Relaxed surfaces of La4Si3IrCu2BrH (P3m1)

Miller indices refer to the conventional cell with roughly a = 4.1 Å, c = 17.4 Å. A slab's termination, or an adsorbate's site, needn't be the most stable one. Unless it was free, the lattice is the bulk crystal's, which may come from another functional.

A (0001) slab (1 Br, 2 Cu, 1 H, 1 Ir, 4 La and 3 Si atoms), relaxed in r2SCAN with the first 4 atoms held:
12
Lattice="4.1342 0 0 -2.0671 3.5804 0 0 0 31.2259" pbc="T T F"
La 0 0 12.696
Ir 2.067 1.193 14.905
Si 0 2.387 14.869
La 0 0 16.991
H 2.067 1.193 7.385
La 0 0 8.421
Si 2.067 1.193 10.448
Cu 0 2.387 10.459
Cu 0 2.387 19.203
Si 2.067 1.193 19.309
La 0 0 21.249
Br 0 2.387 23.197

A (11-20) slab (5 Br, 10 Cu, 5 H, 5 Ir, 20 La and 15 Si atoms), relaxed in r2SCAN:
60
Lattice="7.1607 0 0 0 17.5665 0 0 0 23.9085" pbc="T T F"
H 4.945 11.315 7.718
Si 2.436 17.457 7.665
La 6.97 1.947 7.807
Si 4.836 4.463 7.75
La 0.043 6.096 7.79
Br 2.191 8.618 7.795
Si 4.894 12.911 7.781
La 7.016 15.465 7.838
Cu 2.556 4.218 8.046
Ir 4.827 17.441 8.006
La 0.186 11.166 8.074
Cu 2.618 13.155 8.158
Ir 1.197 0.035 9.676
Br 5.947 8.542 9.666
La 3.565 2.033 9.824
La 3.548 6.331 9.819
Si 1.102 4.381 9.901
Cu 5.897 4.351 9.906
Cu 5.935 13.073 9.937
Si 1.124 13.299 9.925
La 3.595 15.435 9.902
H 1.193 10.543 9.999
La 3.573 10.98 9.989
Si 6.005 17.532 10.009
Si 2.269 0.01 11.954
Ir 4.683 0.003 11.954
La 7.11 2.111 11.954
Cu 2.33 4.353 11.954
Si 4.695 4.472 11.954
La 7.086 6.338 11.954
Br 2.339 8.502 11.954
H 4.759 10.422 11.954
La 7.114 10.999 11.954
Cu 2.384 13.083 11.954
Si 4.744 13.202 11.954
La 0.028 15.384 11.954
H 1.193 10.543 13.91
La 3.573 10.98 13.92
Si 6.005 17.532 13.9
Si 1.102 4.381 14.007
Cu 5.897 4.351 14.003
Cu 5.935 13.073 13.972
Si 1.124 13.299 13.983
La 3.595 15.435 14.006
La 3.565 2.033 14.085
La 3.548 6.331 14.089
Ir 1.197 0.035 14.233
Br 5.947 8.542 14.243
La 0.186 11.166 15.834
Cu 2.618 13.155 15.75
Cu 2.556 4.218 15.862
Ir 4.827 17.441 15.903
La 6.97 1.947 16.102
La 0.043 6.096 16.118
Br 2.191 8.618 16.114
Si 4.894 12.911 16.127
La 7.016 15.465 16.071
Si 4.836 4.463 16.158
H 4.945 11.315 16.19
Si 2.436 17.457 16.244

A (11-24) slab (6 Br, 12 Cu, 6 H, 6 Ir, 24 La and 18 Si atoms), relaxed in r2SCAN with the first 31 atoms held:
72
Lattice="7.1607 0 0 0 19.4152 0 0 0 28.8971" pbc="T T F"
Br 2.387 4.2 12.587
Cu 5.967 9.195 12.654
Si 1.193 9.306 12.706
Si 2.387 14.13 12.692
Ir 4.774 14.162 12.708
Si 1.193 19.048 12.723
Cu 5.967 18.973 12.687
H 4.774 5.991 13.431
La 3.58 1.317 13.515
La 0 6.43 13.637
La 3.58 11.284 13.637
La 0 16.05 13.596
Br 5.967 3.319 14.458
Cu 2.387 8.315 14.524
Si 4.774 8.425 14.577
Si 5.967 13.249 14.562
Ir 1.193 13.282 14.578
Cu 2.387 18.093 14.558
Si 4.774 18.168 14.593
H 1.193 5.111 15.301
La 0 0.437 15.386
La 3.58 5.55 15.508
La 0 10.403 15.508
La 3.58 15.169 15.466
Br 2.387 2.439 16.328
Cu 5.967 7.434 16.395
Si 1.193 7.545 16.447
Si 2.387 12.369 16.433
Ir 4.774 12.402 16.448
Cu 5.967 17.213 16.428
Si 1.193 17.287 16.463
La 3.664 9.173 8.37
Si 1.323 10.84 8.897
Cu 6.216 10.816 9.202
H 2.424 7.542 9.495
H 4.896 7.609 9.564
La 3.323 13.112 9.877
La 0.109 8.111 10.077
Si 4.877 0.561 10.848
Br 6.122 5.108 10.834
Si 5.919 14.945 10.793
Cu 2.399 10.126 10.914
Si 4.739 10.241 10.905
Ir 1.137 14.856 10.936
Cu 2.626 0.316 11.025
La 0.031 2.092 11.418
H 1.303 6.877 11.638
La 3.556 16.93 11.641
La 3.613 7.181 11.686
La 0.019 12.197 11.745
La 0.127 4.797 17.247
La 7.156 14.229 17.307
La 3.615 19.002 17.331
La 3.638 9.508 17.37
H 4.917 4.907 17.615
Cu 2.619 6.702 18.059
Br 6.136 1.494 18.191
Si 6.047 11.419 18.169
Si 4.915 6.372 18.264
Cu 2.413 16.208 18.251
Si 4.801 16.391 18.333
Ir 1.263 11.364 18.484
La 7.089 8.652 19.234
La 3.59 13.208 19.228
La 0.101 17.991 19.156
Ir 4.882 10.566 19.969
Cu 6.045 15.204 19.996
Si 1.197 15.29 20.195
Si 2.509 10.373 20.278
Br 2.623 0.06 20.375
La 0.005 12.332 20.892
La 3.618 16.627 20.971

A (11-24) slab (9 Br, 18 Cu, 9 H, 9 Ir, 36 La and 27 Si atoms), relaxed in r2SCAN with the first 29 atoms held:
108
Lattice="7.1607 0 0 0 19.4152 0 0 0 34.508" pbc="T T F"
H 1.193 5.111 15.301
La 0 0.437 15.386
La 3.58 5.55 15.508
La 0 10.403 15.508
La 3.58 15.169 15.466
Br 2.387 2.439 16.328
Cu 5.967 7.434 16.395
Si 1.193 7.545 16.447
Si 2.387 12.369 16.433
Ir 4.774 12.402 16.448
Cu 5.967 17.213 16.428
Si 1.193 17.287 16.463
H 4.774 4.231 17.171
La 0 14.289 17.337
La 3.58 18.972 17.256
La 0 4.669 17.378
La 3.58 9.523 17.378
Br 5.967 1.558 18.198
Cu 2.387 6.554 18.265
Si 4.774 6.665 18.317
Ir 1.193 11.521 18.318
Si 5.967 11.489 18.303
Cu 2.387 16.332 18.298
Si 4.774 16.407 18.333
H 1.193 3.35 19.042
La 0 18.091 19.126
La 3.58 3.789 19.248
La 0 8.643 19.248
La 3.58 13.409 19.207
La 3.68 9.181 8.417
Si 1.337 10.834 8.963
Cu 6.226 10.822 9.259
H 2.448 7.559 9.553
H 4.914 7.628 9.616
La 3.43 13.069 9.968
La 0.131 8.129 10.136
Si 6.085 14.975 10.663
Si 4.843 0.567 10.843
Br 6.114 5.114 10.825
Cu 2.587 0.325 11.041
Cu 2.417 10.111 10.984
Si 4.766 10.227 10.975
Ir 1.275 14.835 10.989
La 7.15 2.115 11.413
La 3.583 16.924 11.649
H 1.317 6.844 11.665
La 3.633 7.191 11.728
La 0.061 12.195 11.795
Ir 4.853 14.234 12.507
Br 2.387 4.238 12.659
Cu 5.996 9.194 12.728
Cu 5.951 18.977 12.669
Si 1.142 19.117 12.745
Si 1.213 9.281 12.808
Si 2.488 14.093 12.807
La 3.583 1.404 13.467
H 4.814 5.992 13.499
La 0.03 16.097 13.481
La 0.032 6.344 13.636
La 3.603 11.257 13.716
Br 6.034 3.263 14.362
Si 5.934 13.318 14.523
Cu 2.376 18.09 14.517
Cu 2.406 8.292 14.566
Si 4.776 8.398 14.585
Ir 1.18 13.288 14.611
Si 4.748 18.129 14.555
Cu 5.978 5.659 20.128
Si 1.193 5.774 20.148
Br 2.383 0.701 20.19
Si 2.404 10.598 20.158
Ir 4.782 10.637 20.197
Cu 5.981 15.449 20.211
Si 1.2 15.529 20.26
H 4.792 2.468 20.843
La 0.024 2.946 20.994
La 3.612 7.744 21.04
La 7.15 12.5 21.093
La 3.615 17.194 21.059
Cu 2.398 4.78 21.928
Ir 1.199 9.72 22.016
Br 6.017 19.234 21.985
Si 4.735 4.952 22.051
Si 5.943 9.674 22.082
Cu 2.405 14.55 22.082
Si 4.809 14.619 22.142
La 3.733 2.172 22.834
La 3.587 11.576 22.909
La 0.064 6.839 22.952
La 0.056 16.343 23.01
H 1.339 2.258 23.155
Cu 6.195 4.054 23.608
Si 2.483 8.753 23.738
Si 1.331 3.716 23.802
Cu 6.014 13.523 23.907
Br 2.581 18.222 23.87
Si 1.234 13.708 23.973
Ir 4.848 8.679 24.095
La 3.492 5.98 24.827
La 0.034 10.524 24.832
La 3.697 15.307 24.823
Ir 1.308 7.888 25.536
Cu 2.488 12.516 25.62
Si 4.799 12.596 25.835
Si 6.099 7.679 25.876
Br 6.224 16.773 26.054
La 3.604 9.657 26.489
La 0.061 13.922 26.623
